Relaxed point defects in CdGeO3 (R-3)

Each is one defect in a periodic cell, named by the atoms that it adds and removes. Nearby atoms may have rearranged, and its site needn't be the most stable one. Unless it was free, the lattice is the bulk crystal's, which may come from another functional.

O in place of one Cd atom (Cd15Ge16O49, charge +2), loosely relaxed in r2SCAN:
80
Lattice="-5.1111 -8.8527 0 -10.2222 0 0 -5.1111 -2.9509 -10.0102" pbc="T T T"
Cd -15.35 -8.851 -9.466
Cd -10.244 -8.82 -9.485
Cd -7.646 -4.511 -9.373
Cd -12.736 -4.393 -9.364
O -14.299 -10.576 -8.6
O -9.21 -10.514 -8.592
O -12.233 -8.912 -8.625
O -14.353 -7.093 -8.637
O -9.256 -7.082 -8.56
O -6.59 -6.19 -8.6
O -11.72 -6.149 -8.62
O -14.755 -4.469 -8.63
O -9.674 -4.458 -8.589
O -6.725 -2.706 -8.604
O -11.804 -2.619 -8.6
O -17.331 -8.883 -8.546
Ge -12.766 -7.395 -7.657
Ge -7.664 -7.36 -7.587
Ge -10.238 -2.95 -7.601
Ge -5.1 -2.943 -7.59
Ge -17.888 -10.302 -7.391
Ge -12.791 -10.332 -7.428
Ge -15.315 -5.908 -7.431
Ge -10.223 -5.882 -7.386
O -11.211 -10.595 -6.485
O -13.353 -8.805 -6.466
O -11.243 -7.175 -6.463
O -13.697 -6.169 -6.487
O -10.881 -4.376 -6.454
O -5.635 -4.401 -6.496
O -13.803 -2.676 -6.491
O -16.279 -10.59 -6.428
O -8.236 -8.784 -6.39
O -16.351 -7.147 -6.425
O -8.602 -6.121 -6.428
O -8.698 -2.75 -6.43
Cd -10.262 -8.896 -5.587
Cd -15.318 -8.86 -5.513
Cd -7.529 -4.4 -5.528
Cd -12.982 -4.331 -5.463
Cd -12.788 -7.283 -4.607
Cd -10.212 -3.024 -4.563
Cd -7.667 -7.374 -4.526
O -5.31 -2.706 -4.198
O -4.625 -1.654 -3.791
O -6.57 -2.789 -3.721
O -6.637 -9.111 -3.562
O -9.689 -7.485 -3.593
O -14.739 -7.429 -3.578
O -11.8 -5.605 -3.582
O -6.683 -5.617 -3.574
O -9.096 -4.69 -3.575
O -12.182 -2.988 -3.551
O -9.25 -1.244 -3.561
O -11.814 -8.981 -3.53
O -4.043 -4.642 -3.532
Ge -10.231 -5.893 -2.625
Ge -5.065 -5.902 -2.605
Ge -2.372 -1.554 -2.497
Ge -7.7 -1.35 -2.532
Ge -15.328 -8.816 -2.403
Ge -12.744 -4.436 -2.369
Ge -10.37 -8.737 -2.336
Ge -7.657 -4.648 -2.307
O -8.699 -9.217 -1.744
O -8.124 -2.972 -1.707
O -5.707 -7.318 -1.458
O -11.101 -4.643 -1.451
O -13.774 -9.132 -1.372
O -10.839 -7.266 -1.393
O -8.705 -5.815 -1.406
O -13.779 -5.688 -1.42
O -6.029 -4.705 -1.415
O -3.089 -2.912 -1.388
O -6.177 -1.208 -1.394
O -11.21 -1.215 -1.347
Cd -7.668 -7.555 -0.472
Cd -10.083 -2.929 -0.495
Cd -5.102 -2.929 -0.484
Cd -12.833 -7.366 -0.409

O in place of one Cd atom (Cd15Ge16O49, charge -2), loosely relaxed in r2SCAN:
80
Lattice="-5.1111 -8.8527 0 -10.2222 0 0 -5.1111 -2.9509 -10.0102" pbc="T T T"
Cd -15.34 -8.851 -9.507
Cd -10.24 -8.819 -9.455
Cd -7.748 -4.505 -9.492
Cd -12.709 -4.45 -9.418
O -9.179 -10.555 -8.706
O -12.299 -8.912 -8.684
O -14.738 -4.492 -8.709
O -6.763 -2.756 -8.73
O -14.361 -10.588 -8.61
O -17.323 -8.877 -8.559
O -14.377 -7.128 -8.586
O -9.267 -7.077 -8.561
O -11.735 -6.193 -8.564
O -6.633 -6.168 -8.605
O -11.836 -2.646 -8.584
O -9.729 -4.504 -8.544
Ge -5.126 -2.967 -7.721
Ge -12.766 -7.434 -7.606
Ge -7.691 -7.369 -7.59
Ge -10.276 -2.979 -7.594
Ge -12.835 -10.369 -7.508
Ge -15.317 -5.922 -7.462
Ge -17.916 -10.293 -7.426
Ge -10.266 -5.931 -7.337
O -11.179 -10.518 -6.786
O -5.628 -4.41 -6.599
O -13.379 -8.862 -6.483
O -13.706 -6.188 -6.463
O -8.738 -2.781 -6.491
O -13.855 -2.662 -6.546
O -16.31 -10.578 -6.432
O -8.311 -8.793 -6.437
O -11.219 -7.299 -6.438
O -16.374 -7.151 -6.438
O -8.611 -6.109 -6.416
O -10.947 -4.403 -6.416
Cd -15.318 -8.841 -5.495
Cd -7.492 -4.408 -5.516
Cd -13.113 -4.293 -5.408
Cd -10.222 -9.466 -5.28
Cd -12.634 -7.335 -4.575
Cd -10.226 -2.993 -4.562
O -6.496 -2.69 -4.629
Cd -7.724 -7.362 -4.545
O -6.621 -9.047 -3.61
O -14.671 -7.432 -3.611
O -11.765 -5.593 -3.555
O -12.179 -2.971 -3.555
O -9.212 -1.257 -3.553
O -9.61 -7.38 -3.492
O -6.697 -5.636 -3.527
O -9.104 -4.572 -3.523
O -4.049 -4.628 -3.516
O -11.738 -8.981 -3.434
O -4.169 -1.191 -3.422
O -6.76 -2.89 -3.197
Ge -10.187 -5.855 -2.58
Ge -5.05 -5.896 -2.622
Ge -2.55 -1.467 -2.596
Ge -7.636 -1.394 -2.489
Ge -15.314 -8.848 -2.444
Ge -12.769 -4.409 -2.389
Ge -10.179 -8.802 -2.302
Ge -7.611 -4.444 -2.322
O -5.638 -7.333 -1.492
O -11.242 -1.232 -1.48
O -13.766 -9.118 -1.398
O -10.768 -7.266 -1.368
O -13.77 -5.676 -1.393
O -8.68 -5.66 -1.39
O -11.146 -4.65 -1.417
O -8.177 -2.904 -1.36
O -3.095 -2.895 -1.388
O -8.585 -9.106 -1.337
O -6.031 -4.757 -1.349
O -6.148 -1.119 -1.256
Cd -5.126 -2.935 -0.567
Cd -12.776 -7.393 -0.497
Cd -7.593 -7.369 -0.534
Cd -10.206 -2.894 -0.526

O in place of one Cd atom (Cd15Ge16O49, charge -4), loosely relaxed in r2SCAN:
80
Lattice="-5.1111 -8.8527 0 -10.2222 0 0 -5.1111 -2.9509 -10.0102" pbc="T T T"
Cd -15.324 -8.855 -9.511
Cd -10.324 -8.936 -9.271
Cd -7.541 -4.479 -9.279
Cd -12.796 -4.304 -9.265
O -12.432 -8.723 -8.764
O -16.897 -6.405 -8.752
O -11.555 -2.583 -8.762
O -9.103 -10.613 -8.718
O -14.859 -4.518 -8.725
O -6.703 -2.588 -8.721
O -14.275 -10.543 -8.604
O -17.307 -8.932 -8.605
O -14.405 -7.095 -8.599
O -9.337 -7.151 -8.531
O -11.737 -6.049 -8.521
O -9.577 -4.524 -8.53
Ge -7.73 -7.472 -7.602
Ge -12.814 -7.285 -7.599
Ge -10.112 -2.98 -7.602
Ge -17.771 -10.402 -7.539
Ge -12.776 -10.199 -7.54
Ge -15.446 -5.964 -7.532
Ge -5.106 -2.952 -7.543
Ge -10.216 -5.909 -7.291
O -11.04 -10.007 -7.062
O -13.358 -3.159 -7.068
O -6.245 -4.557 -7.033
O -16.194 -10.601 -6.473
O -8.253 -8.983 -6.463
O -13.401 -8.739 -6.473
O -16.399 -7.242 -6.472
O -13.856 -6.075 -6.457
O -8.543 -2.668 -6.461
O -11.301 -7.163 -6.405
O -8.594 -6.234 -6.409
O -10.753 -4.347 -6.405
O -5.093 -2.921 -5.644
Cd -15.334 -8.861 -5.461
Cd -10.143 -9.531 -5.252
Cd -13.444 -4.131 -5.239
Cd -7.064 -3.965 -5.231
Cd -12.651 -7.35 -4.571
Cd -7.736 -7.262 -4.57
Cd -10.268 -3.078 -4.571
O -6.68 -9.01 -3.564
O -14.681 -7.408 -3.561
O -9.293 -1.281 -3.562
O -11.764 -9.077 -3.485
O -9.646 -7.439 -3.512
O -11.839 -5.618 -3.509
O -6.693 -5.641 -3.48
O -9.166 -4.634 -3.501
O -12.203 -2.975 -3.491
O -4.188 -1.264 -3.359
O -4.119 -4.586 -3.346
O -7.01 -2.989 -3.338
Ge -10.219 -5.902 -2.591
Ge -5.089 -5.892 -2.501
Ge -7.661 -1.498 -2.501
Ge -2.576 -1.467 -2.51
Ge -15.331 -8.851 -2.441
Ge -10.219 -8.862 -2.296
Ge -12.787 -4.417 -2.292
Ge -7.651 -4.416 -2.286
O -13.765 -9.147 -1.438
O -5.639 -7.353 -1.436
O -10.803 -7.311 -1.399
O -8.707 -5.701 -1.396
O -11.149 -4.693 -1.398
O -11.258 -1.211 -1.446
O -8.63 -9.118 -1.297
O -13.795 -5.674 -1.295
O -6.078 -4.75 -1.287
O -8.233 -2.917 -1.286
O -3.073 -2.895 -1.296
O -6.174 -1.208 -1.295
Cd -12.8 -7.417 -0.534
Cd -7.619 -7.386 -0.536
Cd -10.241 -2.908 -0.535
Cd -5.112 -2.95 -0.442

O in place of one Cd atom (Cd15Ge16O49, charge +1, atomic moments summing to 0.9 μB), loosely relaxed in r2SCAN:
80
Lattice="-5.1111 -8.8527 0 -10.2222 0 0 -5.1111 -2.9509 -10.0102" pbc="T T T"
Cd -15.354 -8.849 -9.473
Cd -10.236 -8.818 -9.492
Cd -7.657 -4.513 -9.397
Cd -12.74 -4.395 -9.381
O -14.308 -10.574 -8.603
O -9.206 -10.517 -8.606
O -12.238 -8.906 -8.639
O -14.355 -7.091 -8.644
O -9.257 -7.077 -8.557
O -6.596 -6.185 -8.601
O -11.72 -6.146 -8.624
O -14.757 -4.464 -8.638
O -9.677 -4.458 -8.583
O -6.733 -2.711 -8.623
O -11.809 -2.622 -8.597
O -17.328 -8.878 -8.546
Ge -12.765 -7.391 -7.661
Ge -7.666 -7.359 -7.584
Ge -10.243 -2.949 -7.598
Ge -5.109 -2.934 -7.597
Ge -17.895 -10.294 -7.397
Ge -12.795 -10.33 -7.443
Ge -15.316 -5.901 -7.44
Ge -10.227 -5.883 -7.378
O -11.223 -10.587 -6.517
O -13.359 -8.803 -6.479
O -11.247 -7.178 -6.467
O -13.7 -6.164 -6.496
O -10.896 -4.375 -6.451
O -5.632 -4.398 -6.506
O -13.814 -2.659 -6.49
O -16.287 -10.586 -6.429
O -8.245 -8.776 -6.392
O -16.348 -7.145 -6.427
O -8.599 -6.108 -6.425
O -8.706 -2.75 -6.438
Cd -10.271 -8.922 -5.569
Cd -15.319 -8.863 -5.512
Cd -7.511 -4.374 -5.512
Cd -13.017 -4.319 -5.448
Cd -12.785 -7.267 -4.608
Cd -10.219 -3.039 -4.563
Cd -7.661 -7.369 -4.528
O -5.293 -2.652 -4.123
O -6.61 -2.73 -3.725
O -4.59 -1.568 -3.692
O -6.66 -9.126 -3.568
O -14.747 -7.457 -3.589
O -9.662 -7.489 -3.574
O -11.762 -5.624 -3.573
O -6.669 -5.612 -3.581
O -9.082 -4.684 -3.574
O -9.257 -1.259 -3.569
O -11.833 -8.938 -3.503
O -3.999 -4.701 -3.54
O -12.177 -3.003 -3.549
Ge -10.205 -5.901 -2.613
Ge -5.044 -5.91 -2.615
Ge -7.691 -1.357 -2.551
Ge -2.41 -1.569 -2.51
Ge -15.342 -8.838 -2.412
Ge -12.748 -4.466 -2.375
Ge -10.357 -8.759 -2.342
Ge -7.637 -4.633 -2.314
O -8.689 -9.214 -1.688
O -8.125 -2.97 -1.691
O -5.708 -7.331 -1.473
O -13.787 -9.153 -1.379
O -10.811 -7.279 -1.383
O -8.684 -5.802 -1.403
O -13.778 -5.706 -1.39
O -11.098 -4.656 -1.445
O -6.016 -4.71 -1.421
O -3.096 -2.933 -1.391
O -11.227 -1.237 -1.365
O -6.187 -1.202 -1.377
Cd -7.662 -7.545 -0.479
Cd -10.087 -2.931 -0.508
Cd -5.107 -2.93 -0.492
Cd -12.819 -7.396 -0.43

O in place of one Cd atom (Cd15Ge16O49, charge -1, atomic moments summing to 0.9 μB), loosely relaxed in r2SCAN:
80
Lattice="-5.1111 -8.8527 0 -10.2222 0 0 -5.1111 -2.9509 -10.0102" pbc="T T T"
Cd -15.329 -8.873 -9.498
Cd -10.236 -8.82 -9.488
Cd -7.707 -4.482 -9.493
Cd -12.72 -4.442 -9.437
O -9.196 -10.541 -8.658
O -14.736 -4.488 -8.681
O -6.741 -2.733 -8.659
O -14.337 -10.593 -8.555
O -17.313 -8.895 -8.573
O -12.259 -8.925 -8.634
O -14.362 -7.128 -8.609
O -9.258 -7.091 -8.565
O -11.727 -6.183 -8.577
O -6.62 -6.163 -8.615
O -11.819 -2.665 -8.583
O -9.693 -4.499 -8.536
Ge -5.116 -2.962 -7.664
Ge -12.764 -7.422 -7.611
Ge -7.666 -7.375 -7.608
Ge -10.258 -2.989 -7.569
Ge -15.306 -5.929 -7.465
Ge -12.818 -10.367 -7.448
Ge -17.896 -10.316 -7.424
Ge -10.249 -5.933 -7.344
O -11.216 -10.595 -6.603
O -5.641 -4.424 -6.575
O -13.375 -8.844 -6.467
O -13.697 -6.182 -6.469
O -13.835 -2.678 -6.529
O -16.293 -10.598 -6.424
O -8.252 -8.797 -6.446
O -11.209 -7.292 -6.443
O -16.359 -7.155 -6.449
O -8.608 -6.143 -6.421
O -10.912 -4.413 -6.413
O -8.703 -2.792 -6.413
Cd -15.332 -8.845 -5.491
Cd -7.503 -4.446 -5.535
Cd -10.183 -9.206 -5.387
Cd -13.071 -4.302 -5.402
Cd -12.696 -7.32 -4.576
Cd -7.722 -7.369 -4.534
Cd -10.24 -2.993 -4.531
O -5.996 -2.849 -4.396
O -6.629 -9.034 -3.593
O -14.709 -7.411 -3.59
O -11.809 -5.6 -3.553
O -6.717 -5.614 -3.559
O -9.246 -1.217 -3.56
O -11.754 -8.995 -3.501
O -9.642 -7.377 -3.52
O -9.136 -4.616 -3.535
O -4.063 -4.615 -3.52
O -12.186 -2.966 -3.538
O -6.976 -2.887 -3.494
O -4.15 -1.144 -3.496
Ge -10.236 -5.875 -2.584
Ge -5.067 -5.873 -2.628
Ge -2.569 -1.453 -2.604
Ge -7.674 -1.334 -2.523
Ge -15.347 -8.821 -2.424
Ge -10.188 -8.817 -2.351
Ge -12.788 -4.4 -2.382
Ge -7.673 -4.515 -2.325
O -5.676 -7.298 -1.476
O -8.191 -2.901 -1.51
O -11.259 -1.218 -1.455
O -13.773 -9.094 -1.392
O -10.794 -7.301 -1.392
O -13.807 -5.655 -1.381
O -8.711 -5.699 -1.379
O -11.16 -4.66 -1.415
O -6.065 -4.695 -1.41
O -3.11 -2.882 -1.396
O -6.161 -1.191 -1.356
O -8.617 -9.11 -1.348
Cd -12.786 -7.36 -0.481
Cd -7.62 -7.402 -0.484
Cd -10.199 -2.9 -0.535
Cd -5.11 -2.937 -0.513

O in place of one Cd atom (Cd15Ge16O49, charge -3, atomic moments summing to 0.9 μB), loosely relaxed in r2SCAN:
80
Lattice="-5.1111 -8.8527 0 -10.2222 0 0 -5.1111 -2.9509 -10.0102" pbc="T T T"
Cd -15.257 -8.911 -9.462
Cd -12.756 -4.398 -9.475
Cd -7.694 -4.445 -9.468
Cd -10.232 -8.894 -9.403
O -12.42 -8.747 -8.873
O -19.287 -10.674 -8.709
O -17.288 -8.867 -8.587
O -14.386 -7.103 -8.583
O -11.707 -6.096 -8.554
O -6.626 -6.128 -8.567
O -14.734 -4.489 -8.595
O -11.746 -2.661 -8.586
O -14.234 -10.603 -8.523
O -9.261 -7.087 -8.528
O -9.646 -4.485 -8.498
O -6.682 -2.745 -8.525
Ge -12.72 -7.392 -7.642
Ge -7.662 -7.36 -7.581
Ge -10.213 -2.964 -7.552
Ge -17.867 -10.296 -7.455
Ge -5.088 -2.999 -7.527
O -10.935 -9.573 -7.351
Ge -15.287 -5.962 -7.414
Ge -12.68 -10.367 -7.332
Ge -10.22 -5.885 -7.298
O -13.32 -8.836 -6.473
O -13.816 -2.607 -6.457
O -16.294 -10.563 -6.436
O -8.243 -8.784 -6.443
O -16.33 -7.215 -6.444
O -11.215 -7.175 -6.399
O -13.665 -6.226 -6.443
O -8.545 -6.071 -6.398
O -5.499 -4.532 -6.412
O -10.934 -4.372 -6.392
O -8.754 -2.776 -6.372
O -6.272 -2.286 -6.081
Cd -15.289 -8.879 -5.464
Cd -13.105 -4.335 -5.39
Cd -7.358 -4.25 -5.371
Cd -10.165 -9.356 -5.34
Cd -12.654 -7.387 -4.567
Cd -7.735 -7.362 -4.55
Cd -10.229 -3.062 -4.529
O -6.647 -9.061 -3.558
O -14.687 -7.449 -3.568
O -9.28 -1.272 -3.572
O -11.749 -9.098 -3.512
O -9.654 -7.457 -3.511
O -11.818 -5.663 -3.506
O -6.715 -5.702 -3.523
O -9.183 -4.688 -3.524
O -4.063 -4.652 -3.491
O -7.065 -3.053 -3.46
O -12.176 -3.014 -3.52
O -4.164 -1.252 -3.458
Ge -10.216 -5.931 -2.562
Ge -5.086 -5.91 -2.592
Ge -7.648 -1.544 -2.585
Ge -2.559 -1.5 -2.58
Ge -15.314 -8.876 -2.413
Ge -12.789 -4.445 -2.353
Ge -10.207 -8.895 -2.341
Ge -7.653 -4.447 -2.348
O -13.72 -9.171 -1.449
O -10.78 -7.365 -1.368
O -5.646 -7.369 -1.435
O -13.814 -5.689 -1.351
O -8.703 -5.717 -1.403
O -6.058 -4.752 -1.383
O -11.173 -4.722 -1.381
O -3.099 -2.919 -1.359
O -11.246 -1.26 -1.428
O -6.143 -1.273 -1.356
O -8.6 -9.14 -1.342
O -8.244 -2.938 -1.344
Cd -12.783 -7.411 -0.52
Cd -7.615 -7.396 -0.481
Cd -10.24 -2.957 -0.47
Cd -5.114 -3.007 -0.467

O in place of one Ge atom (Cd16Ge15O49, charge +2, atomic moments summing to 1.7 μB), loosely relaxed in r2SCAN:
80
Lattice="-5.1111 -8.8527 0 -10.2222 0 0 -5.1111 -2.9509 -10.0102" pbc="T T T"
Cd -10.279 -8.732 -9.641
Cd -7.631 -4.533 -9.551
Cd -15.429 -8.875 -9.504
Cd -12.734 -4.395 -9.515
O -9.61 -10.762 -8.745
O -14.722 -4.783 -8.675
O -6.661 -2.617 -8.701
O -14.263 -10.564 -8.637
O -17.484 -9.024 -8.569
O -14.36 -7.177 -8.6
O -9.29 -7.139 -8.564
O -6.643 -6.225 -8.567
O -11.724 -6.121 -8.592
O -9.612 -4.489 -8.604
O -12.178 -8.909 -8.542
O -11.846 -2.677 -8.51
O -5.345 -2.719 -8.176
Ge -12.727 -7.36 -7.602
Ge -7.712 -7.417 -7.597
Ge -10.186 -2.99 -7.636
Ge -12.873 -10.249 -7.391
Ge -15.334 -6.041 -7.399
Ge -10.208 -5.905 -7.403
Ge -17.754 -10.35 -7.197
O -10.77 -4.375 -6.453
O -8.651 -2.764 -6.512
O -16.114 -10.556 -6.418
O -13.367 -8.781 -6.413
O -8.211 -8.802 -6.376
O -16.365 -7.245 -6.428
O -11.238 -7.151 -6.429
O -13.712 -6.21 -6.447
O -8.609 -6.18 -6.435
O -11.355 -10.505 -6.275
O -5.651 -4.621 -6.282
O -13.724 -2.618 -6.336
Cd -12.791 -4.414 -5.556
Cd -7.708 -4.416 -5.474
Cd -15.286 -8.816 -5.358
Cd -10.182 -8.801 -5.445
Cd -5.048 -2.92 -4.596
Cd -7.641 -7.361 -4.48
Cd -12.748 -7.323 -4.489
Cd -10.236 -2.926 -4.502
O -11.736 -9.025 -3.563
O -9.622 -7.39 -3.552
O -11.794 -5.589 -3.589
O -6.697 -5.6 -3.608
O -9.172 -4.595 -3.585
O -4.055 -4.634 -3.603
O -12.194 -2.967 -3.557
O -7.048 -2.953 -3.591
O -4.155 -1.177 -3.556
O -6.62 -9.055 -3.528
O -14.737 -7.416 -3.544
O -9.267 -1.197 -3.518
Ge -10.2 -5.86 -2.617
Ge -5.096 -5.875 -2.647
Ge -2.553 -1.465 -2.596
Ge -7.64 -1.444 -2.609
Ge -10.202 -8.827 -2.385
Ge -12.775 -4.406 -2.418
Ge -7.639 -4.373 -2.425
Ge -15.333 -8.834 -2.337
O -6.039 -4.655 -1.473
O -13.732 -9.093 -1.375
O -8.616 -9.134 -1.399
O -10.738 -7.297 -1.414
O -5.703 -7.288 -1.432
O -13.811 -5.669 -1.447
O -8.697 -5.59 -1.439
O -11.194 -4.709 -1.415
O -8.182 -2.866 -1.436
O -3.13 -2.905 -1.433
O -11.257 -1.244 -1.377
O -6.15 -1.189 -1.413
Cd -12.732 -7.348 -0.564
Cd -7.733 -7.32 -0.607
Cd -10.181 -2.999 -0.597
Cd -5.121 -2.893 -0.534

O in place of one Ge atom (Cd16Ge15O49, charge -2), loosely relaxed in r2SCAN:
80
Lattice="-5.1111 -8.8527 0 -10.2222 0 0 -5.1111 -2.9509 -10.0102" pbc="T T T"
Cd -12.659 -4.403 -9.564
Cd -10.241 -8.95 -9.476
Cd -15.396 -8.776 -9.463
Cd -7.615 -4.39 -9.455
O -12.106 -11.352 -8.743
O -19.306 -10.754 -8.71
O -14.625 -4.532 -8.657
O -17.427 -8.967 -8.603
O -12.199 -8.803 -8.564
O -9.303 -7.139 -8.587
O -14.392 -7.033 -8.575
O -11.735 -6.092 -8.564
O -6.641 -6.144 -8.581
O -9.645 -4.46 -8.581
O -4.96 -3.002 -8.604
O -14.417 -10.416 -8.505
O -11.808 -2.697 -8.525
Ge -7.69 -7.419 -7.632
Ge -12.786 -7.338 -7.6
Ge -10.199 -2.914 -7.599
Ge -12.747 -10.294 -7.383
Ge -10.222 -5.879 -7.399
Ge -17.881 -10.405 -7.282
Ge -15.367 -5.879 -7.327
O -16.382 -7.273 -6.492
O -8.616 -6.185 -6.461
O -16.23 -10.567 -6.397
O -8.279 -8.81 -6.449
O -13.394 -8.735 -6.446
O -11.256 -7.104 -6.413
O -13.72 -6.166 -6.416
O -10.766 -4.371 -6.42
O -8.716 -2.718 -6.434
O -11.342 -10.48 -6.3
O -5.709 -4.6 -6.264
O -13.631 -2.655 -6.216
Cd -15.307 -8.851 -5.462
Cd -10.254 -8.862 -5.523
Cd -12.77 -4.433 -5.493
Cd -7.676 -4.399 -5.542
Cd -5.128 -2.947 -4.844
Cd -7.655 -7.373 -4.556
Cd -12.77 -7.378 -4.533
Cd -10.222 -2.942 -4.53
O -6.635 -9.057 -3.556
O -14.747 -7.404 -3.557
O -9.634 -7.418 -3.582
O -9.188 -4.642 -3.58
O -7.052 -3.001 -3.572
O -9.267 -1.2 -3.567
O -4.174 -1.248 -3.555
O -11.753 -9.039 -3.531
O -6.729 -5.665 -3.531
O -11.832 -5.635 -3.545
O -4.092 -4.592 -3.525
O -12.152 -2.994 -3.503
Ge -10.212 -5.903 -2.602
Ge -5.108 -5.877 -2.594
Ge -7.648 -1.487 -2.626
Ge -2.562 -1.475 -2.595
Ge -10.2 -8.87 -2.414
Ge -15.329 -8.833 -2.376
Ge -12.787 -4.408 -2.376
Ge -7.648 -4.412 -2.413
O -13.711 -9.121 -1.441
O -8.616 -9.119 -1.437
O -10.758 -7.342 -1.432
O -5.672 -7.313 -1.414
O -13.807 -5.673 -1.399
O -8.708 -5.642 -1.43
O -11.173 -4.707 -1.405
O -6.069 -4.692 -1.405
O -8.236 -2.9 -1.447
O -3.093 -2.895 -1.375
O -6.127 -1.268 -1.426
O -11.244 -1.238 -1.425
Cd -12.726 -7.38 -0.525
Cd -7.733 -7.328 -0.49
Cd -5.075 -2.976 -0.49
Cd -10.21 -2.933 -0.495

O in place of one Ge atom (Cd16Ge15O49, charge -4), loosely relaxed in r2SCAN:
80
Lattice="-5.1111 -8.8527 0 -10.2222 0 0 -5.1111 -2.9509 -10.0102" pbc="T T T"
Cd -7.572 -4.406 -9.536
O -11.502 -11.47 -9.38
Cd -10.198 -9.103 -9.438
Cd -15.272 -8.965 -9.438
Cd -12.939 -4.274 -9.342
O -19.101 -10.601 -8.774
O -14.868 -4.697 -8.688
O -17.212 -8.878 -8.57
O -14.38 -7.222 -8.579
O -9.309 -7.185 -8.575
O -11.743 -6.08 -8.591
O -11.649 -2.712 -8.61
O -14.162 -10.61 -8.504
O -12.128 -8.903 -8.47
O -6.719 -6.129 -8.545
O -9.53 -4.512 -8.528
O -6.537 -2.727 -7.919
Ge -12.791 -7.365 -7.642
Ge -7.657 -7.422 -7.633
Ge -10.146 -2.978 -7.578
Ge -17.887 -10.394 -7.433
Ge -10.211 -5.928 -7.408
Ge -15.354 -5.835 -7.373
Ge -12.721 -10.279 -7.175
O -16.224 -10.594 -6.471
O -8.226 -8.815 -6.476
O -16.377 -7.22 -6.466
O -13.676 -6.159 -6.488
O -13.473 -8.715 -6.448
O -11.254 -7.155 -6.44
O -8.634 -6.214 -6.417
O -10.779 -4.418 -6.439
O -8.762 -2.73 -6.297
O -13.623 -2.629 -6.291
O -5.613 -4.695 -6.086
O -11.574 -10.325 -5.789
Cd -7.616 -4.413 -5.59
Cd -15.39 -8.863 -5.503
Cd -10.135 -8.836 -5.518
Cd -12.805 -4.413 -5.545
Cd -5.091 -2.934 -4.857
Cd -12.759 -7.416 -4.588
Cd -7.637 -7.328 -4.56
Cd -10.225 -2.926 -4.503
O -6.641 -9.059 -3.63
O -14.732 -7.407 -3.622
O -9.615 -7.403 -3.554
O -11.824 -5.65 -3.583
O -9.173 -4.626 -3.584
O -4.094 -4.594 -3.554
O -12.197 -3.004 -3.584
O -9.219 -1.192 -3.593
O -4.183 -1.222 -3.557
O -6.731 -5.639 -3.526
O -7 -2.981 -3.503
O -11.767 -8.956 -3.404
Ge -10.214 -5.872 -2.612
Ge -5.096 -5.89 -2.625
Ge -7.625 -1.473 -2.56
Ge -2.56 -1.479 -2.643
Ge -15.31 -8.857 -2.431
Ge -10.2 -8.856 -2.371
Ge -12.794 -4.41 -2.418
Ge -7.626 -4.38 -2.401
O -11.214 -1.329 -1.574
O -8.581 -9.098 -1.454
O -5.686 -7.331 -1.53
O -13.791 -5.682 -1.458
O -11.181 -4.67 -1.464
O -13.736 -9.131 -1.43
O -10.714 -7.297 -1.386
O -8.706 -5.612 -1.434
O -6.06 -4.734 -1.384
O -8.226 -2.898 -1.416
O -3.139 -2.893 -1.433
O -6.109 -1.241 -1.356
Cd -12.717 -7.368 -0.534
Cd -7.704 -7.269 -0.529
Cd -10.205 -2.991 -0.437
Cd -5.132 -2.986 -0.45

O in place of one Ge atom (Cd16Ge15O49, charge +1, atomic moments summing to 0.8 μB), loosely relaxed in r2SCAN:
80
Lattice="-5.1111 -8.8527 0 -10.2222 0 0 -5.1111 -2.9509 -10.0102" pbc="T T T"
Cd -10.265 -8.764 -9.628
Cd -15.419 -8.916 -9.484
Cd -7.605 -4.516 -9.545
Cd -12.826 -4.384 -9.446
O -9.57 -10.754 -8.708
O -14.84 -4.689 -8.695
O -6.628 -2.63 -8.696
O -14.207 -10.58 -8.614
O -17.483 -9.035 -8.568
O -14.37 -7.219 -8.607
O -9.297 -7.154 -8.555
O -6.66 -6.259 -8.608
O -11.733 -6.111 -8.594
O -9.593 -4.495 -8.597
O -12.165 -8.912 -8.544
O -11.818 -2.677 -8.516
O -5.313 -2.704 -8.102
Ge -12.743 -7.372 -7.622
Ge -7.707 -7.424 -7.597
Ge -10.156 -2.985 -7.636
Ge -15.325 -6.014 -7.48
Ge -10.209 -5.907 -7.405
Ge -12.8 -10.263 -7.331
Ge -17.742 -10.358 -7.19
O -16.349 -7.214 -6.46
O -13.717 -6.189 -6.496
O -10.759 -4.375 -6.454
O -8.652 -2.764 -6.482
O -16.09 -10.54 -6.433
O -13.371 -8.768 -6.424
O -8.202 -8.801 -6.366
O -11.246 -7.148 -6.436
O -8.61 -6.184 -6.44
O -11.298 -10.541 -6.33
O -5.685 -4.653 -6.29
O -13.666 -2.636 -6.321
Cd -10.217 -8.848 -5.489
Cd -12.783 -4.438 -5.546
Cd -7.719 -4.417 -5.458
Cd -15.29 -8.783 -5.38
Cd -5.067 -2.906 -4.678
Cd -7.66 -7.366 -4.49
Cd -12.748 -7.331 -4.512
Cd -10.237 -2.905 -4.509
O -14.734 -7.408 -3.552
O -9.64 -7.388 -3.56
O -11.807 -5.592 -3.582
O -6.71 -5.606 -3.601
O -9.183 -4.587 -3.579
O -4.071 -4.609 -3.598
O -7.042 -2.955 -3.573
O -4.167 -1.185 -3.554
O -6.622 -9.055 -3.543
O -11.744 -9.017 -3.544
O -12.189 -2.967 -3.548
O -9.261 -1.187 -3.524
Ge -5.1 -5.868 -2.651
Ge -10.207 -5.859 -2.611
Ge -2.562 -1.463 -2.6
Ge -7.639 -1.444 -2.594
Ge -10.207 -8.826 -2.388
Ge -12.784 -4.398 -2.413
Ge -7.641 -4.372 -2.418
Ge -15.335 -8.831 -2.349
O -6.043 -4.664 -1.46
O -13.74 -9.094 -1.377
O -8.613 -9.119 -1.405
O -10.741 -7.293 -1.406
O -5.707 -7.289 -1.443
O -13.811 -5.673 -1.45
O -8.695 -5.602 -1.443
O -11.194 -4.703 -1.416
O -8.188 -2.867 -1.426
O -3.143 -2.898 -1.425
O -11.262 -1.244 -1.4
O -6.155 -1.177 -1.393
Cd -12.738 -7.361 -0.552
Cd -7.72 -7.317 -0.569
Cd -10.184 -2.991 -0.573
Cd -5.14 -2.887 -0.522
